Relaxed structures: Tl2ZnSnSe4

In Tl2ZnSnSe4, every Tl atom was replaced by Na, K or In. Each began in the structure of Tl2ZnSnSe4, and the atoms and the lattice relaxed within its symmetry.

Tl2ZnSnSe4 (I-42m), relaxed in PBEsol (VASP):
{"group": "I-42m", "cell": {"a": 7.976, "c": 6.562}, "sites": [["Se", "8i", 0.1708, 0.1708, 0.7568], ["Sn", "2b", 0, 0, 0.5], ["Tl", "4c", 0, 0.5, 0], ["Zn", "2a", 0, 0, 0]]}

Tl2ZnSnSe4 (I-42m), relaxed in LDA (GPAW):
{"group": "I-42m", "cell": {"a": 7.848, "c": 6.457}, "sites": [["Se", "8i", 0.1724, 0.1724, 0.7587], ["Sn", "2b", 0, 0, 0.5], ["Tl", "4c", 0, 0.5, 0], ["Zn", "2a", 0, 0, 0]]}

Tl2ZnSnSe4 (I-42m), relaxed in r2SCAN (GPAW):
{"group": "I-42m", "cell": {"a": 8.148, "c": 6.638}, "sites": [["Se", "8i", 0.1656, 0.1656, 0.7548], ["Sn", "2b", 0, 0, 0.5], ["Tl", "4c", 0, 0.5, 0], ["Zn", "2a", 0, 0, 0]]}

Tl2ZnSnSe4 (I-42m), relaxed in MS-PBEl (VASP):
{"group": "I-42m", "cell": {"a": 8.267, "c": 6.705}, "sites": [["Se", "8i", 0.1638, 0.1638, 0.7543], ["Sn", "2b", 0, 0, 0.5], ["Tl", "4c", 0, 0.5, 0], ["Zn", "2a", 0, 0, 0]]}

Tl2ZnSnSe4 (I-42m), relaxed in HSE12 (VASP):
{"group": "I-42m", "cell": {"a": 8.176, "c": 6.669}, "sites": [["Se", "8i", 0.1642, 0.1642, 0.7516], ["Sn", "2b", 0, 0, 0.5], ["Tl", "4c", 0, 0.5, 0], ["Zn", "2a", 0, 0, 0]]}

Tl2ZnSnSe4 (I-42m), relaxed in AM05 (SIESTA):
{"group": "I-42m", "cell": {"a": 8.022, "c": 6.621}, "sites": [["Se", "8i", 0.1709, 0.1709, 0.7575], ["Sn", "2b", 0, 0, 0.5], ["Tl", "4c", 0, 0.5, 0], ["Zn", "2a", 0, 0, 0]]}

Na2ZnSnSe4 (I-42m), relaxed in PBEsol (VASP):
{"group": "I-42m", "cell": {"a": 7.59, "c": 6.509}, "sites": [["Na", "4c", 0, 0.5, 0], ["Se", "8i", 0.1799, 0.1799, 0.7567], ["Sn", "2b", 0, 0, 0.5], ["Zn", "2a", 0, 0, 0]]}

Na2ZnSnSe4 (I-42m), relaxed in LDA (GPAW):
{"group": "I-42m", "cell": {"a": 7.466, "c": 6.416}, "sites": [["Na", "4c", 0, 0.5, 0], ["Se", "8i", 0.1813, 0.1813, 0.7586], ["Sn", "2b", 0, 0, 0.5], ["Zn", "2a", 0, 0, 0]]}

Na2ZnSnSe4 (I-42m), relaxed in MS-PBEl (VASP):
{"group": "I-42m", "cell": {"a": 7.77, "c": 6.604}, "sites": [["Na", "4c", 0, 0.5, 0], ["Se", "8i", 0.1753, 0.1753, 0.7545], ["Sn", "2b", 0, 0, 0.5], ["Zn", "2a", 0, 0, 0]]}

Na2ZnSnSe4 (I-42m), relaxed in AM05 (SIESTA):
{"group": "I-42m", "cell": {"a": 7.609, "c": 6.549}, "sites": [["Na", "4c", 0, 0.5, 0], ["Se", "8i", 0.1809, 0.1809, 0.7576], ["Sn", "2b", 0, 0, 0.5], ["Zn", "2a", 0, 0, 0]]}

K2ZnSnSe4 (I-42m), relaxed in LDA (GPAW):
{"group": "I-42m", "cell": {"a": 7.811, "c": 6.542}, "sites": [["K", "4c", 0, 0.5, 0], ["Se", "8i", 0.1715, 0.1715, 0.7569], ["Sn", "2b", 0, 0, 0.5], ["Zn", "2a", 0, 0, 0]]}

K2ZnSnSe4 (I-42m), relaxed in r2SCAN (GPAW):
{"group": "I-42m", "cell": {"a": 8.091, "c": 6.706}, "sites": [["K", "4c", 0, 0.5, 0], ["Se", "8i", 0.1656, 0.1656, 0.7537], ["Sn", "2b", 0, 0, 0.5], ["Zn", "2a", 0, 0, 0]]}

K2ZnSnSe4 (I-42m), relaxed in MS-PBEl (VASP):
{"group": "I-42m", "cell": {"a": 8.308, "c": 6.811}, "sites": [["K", "4c", 0, 0.5, 0], ["Se", "8i", 0.1615, 0.1615, 0.7529], ["Sn", "2b", 0, 0, 0.5], ["Zn", "2a", 0, 0, 0]]}

K2ZnSnSe4 (I-42m), relaxed in HSE06 (VASP):
{"group": "I-42m", "cell": {"a": 8.158, "c": 6.741}, "sites": [["K", "4c", 0, 0.5, 0], ["Se", "8i", 0.1641, 0.1641, 0.7512], ["Sn", "2b", 0, 0, 0.5], ["Zn", "2a", 0, 0, 0]]}

K2ZnSnSe4 (I-42m), relaxed in AM05 (SIESTA):
{"group": "I-42m", "cell": {"a": 8.03, "c": 6.697}, "sites": [["K", "4c", 0, 0.5, 0], ["Se", "8i", 0.1692, 0.1692, 0.7561], ["Sn", "2b", 0, 0, 0.5], ["Zn", "2a", 0, 0, 0]]}

In2ZnSnSe4 (I-42m), unstable to distortion according to a learned potential, relaxed in LDA (GPAW):
{"group": "I-42m", "cell": {"a": 7.794, "c": 6.366}, "sites": [["In", "4c", 0, 0.5, 0], ["Se", "8i", 0.1752, 0.1752, 0.7604], ["Sn", "2b", 0, 0, 0.5], ["Zn", "2a", 0, 0, 0]]}

In2ZnSnSe4 (I-42m), unstable to distortion according to a learned potential, relaxed in MS-PBEl (VASP):
{"group": "I-42m", "cell": {"a": 8.217, "c": 6.558}, "sites": [["In", "4c", 0, 0.5, 0], ["Se", "8i", 0.1667, 0.1667, 0.7557], ["Sn", "2b", 0, 0, 0.5], ["Zn", "2a", 0, 0, 0]]}

In2ZnSnSe4 (I-42m), unstable to distortion according to a learned potential, relaxed in HSE12 (VASP):
{"group": "I-42m", "cell": {"a": 8.125, "c": 6.558}, "sites": [["In", "4c", 0, 0.5, 0], ["Se", "8i", 0.1667, 0.1667, 0.7526], ["Sn", "2b", 0, 0, 0.5], ["Zn", "2a", 0, 0, 0]]}

In2ZnSnSe4 (I-42m), unstable to distortion according to a learned potential, relaxed in HSE06 (VASP):
{"group": "I-42m", "cell": {"a": 8.145, "c": 6.57}, "sites": [["In", "4c", 0, 0.5, 0], ["Se", "8i", 0.1669, 0.1669, 0.7532], ["Sn", "2b", 0, 0, 0.5], ["Zn", "2a", 0, 0, 0]]}

In2ZnSnSe4 (I-42m), unstable to distortion according to a learned potential, relaxed in AM05 (SIESTA):
{"group": "I-42m", "cell": {"a": 7.964, "c": 6.515}, "sites": [["In", "4c", 0, 0.5, 0], ["Se", "8i", 0.174, 0.174, 0.7592], ["Sn", "2b", 0, 0, 0.5], ["Zn", "2a", 0, 0, 0]]}

K2ZnSnSe4 (I-42m), held on the lattice of Tl2ZnSnSe4, relaxed in PBEsol (VASP):
{"group": "I-42m", "cell": {"a": 7.976, "c": 6.562}, "sites": [["K", "4c", 0, 0.5, 0], ["Se", "8i", 0.1701, 0.1701, 0.7558], ["Sn", "2b", 0, 0, 0.5], ["Zn", "2a", 0, 0, 0]]}

K2ZnSnSe4 (I-42m), held on the lattice of Tl2ZnSnSe4, relaxed in LDA (GPAW):
{"group": "I-42m", "cell": {"a": 7.847, "c": 6.457}, "sites": [["K", "4c", 0, 0.5, 0], ["Se", "8i", 0.1719, 0.1719, 0.7575], ["Sn", "2b", 0, 0, 0.5], ["Zn", "2a", 0, 0, 0]]}

K2ZnSnSe4 (I-42m), held on the lattice of Tl2ZnSnSe4, relaxed in MS-PBEl (VASP):
{"group": "I-42m", "cell": {"a": 8.269, "c": 6.705}, "sites": [["K", "4c", 0, 0.5, 0], ["Se", "8i", 0.1633, 0.1633, 0.7536], ["Sn", "2b", 0, 0, 0.5], ["Zn", "2a", 0, 0, 0]]}

K2ZnSnSe4 (I-42m), held on the lattice of Tl2ZnSnSe4, relaxed in HSE06 (VASP):
{"group": "I-42m", "cell": {"a": 8.19, "c": 6.678}, "sites": [["K", "4c", 0, 0.5, 0], ["Se", "8i", 0.1642, 0.1642, 0.7516], ["Sn", "2b", 0, 0, 0.5], ["Zn", "2a", 0, 0, 0]]}

K2ZnSnSe4 (I-42m), held on the lattice of Tl2ZnSnSe4, relaxed in AM05 (SIESTA):
{"group": "I-42m", "cell": {"a": 8.022, "c": 6.621}, "sites": [["K", "4c", 0, 0.5, 0], ["Se", "8i", 0.1703, 0.1703, 0.7566], ["Sn", "2b", 0, 0, 0.5], ["Zn", "2a", 0, 0, 0]]}
